Relaxed structures: LaCr6S8

One point defect at a time was put into LaCr6S8: Cr vacancy; B interstitial. The perfect cell has 30 atoms. Its lattice was held, and the atoms relaxed.

LaCr6S8 (R-3), relaxed in PBEsol:
{"group": "R-3", "cell": {"a": 8.583, "c": 10.961}, "sites": [["Cr", "18f", 0.0124, 0.1736, 0.4049], ["La", "3a", 0, 0, 0], ["S", "6c", 0, 0, 0.252], ["S", "18f", 0.0103, 0.3728, 0.2484]]}

A neutral Cr vacancy in LaCr6S8 (R-3), 30-atom cell, spin-polarized, relaxed in PBEsol (doubtful):
29
Lattice="-8.5832 0 0 -4.2916 -7.4332 0 0 4.9555 7.3075" pbc="T T T"
La -0.045 -0.049 0.04
Cr -5.092 -3.662 0.774
Cr -2.815 -2.561 0.759
Cr -4.921 -1.188 0.79
S -8.6 -4.96 0.884
S -11.745 -4.863 0.931
S -2.797 -0.285 0.928
S -6.935 -2.253 0.955
S -5.742 -4.689 2.672
S -10.224 -2.681 2.708
S -5.421 -0.087 2.723
S -8.609 0.075 2.804
Cr -3.644 -3.779 2.874
Cr -5.718 -2.398 2.887
Cr -3.465 -1.264 2.913
La -4.268 2.476 3.658
Cr -9.419 -1.243 4.364
Cr -7.123 -0.076 4.388
S -7.071 2.195 4.546
S -4.281 -2.505 4.554
S -7.436 -2.396 4.585
S -2.641 0.184 4.572
S -10.1 -2.193 6.381
S -5.941 -0.219 6.386
S -1.158 2.368 6.397
S -4.284 2.492 6.411
Cr -7.956 -1.289 6.522
Cr -10.119 0.104 6.558
Cr -7.747 1.245 6.557

A neutral B interstitial in LaCr6S8 (R-3), 30-atom cell, relaxed in PBEsol:
{"group": "R-3", "cell": {"a": 8.583, "c": 21.923}, "sites": [["B", "3a", 0, 0, 0], ["Cr", "18f", 0.0106, 0.1854, 0.0505], ["Cr", "18f", 0.0155, 0.1757, 0.5483], ["La", "6c", 0, 0, 0.2502], ["S", "6c", 0, 0, 0.1245], ["S", "6c", 0, 0, 0.3758], ["S", "18f", 0.0046, 0.3678, 0.6253], ["S", "18f", 0.0089, 0.378, 0.1274]]}
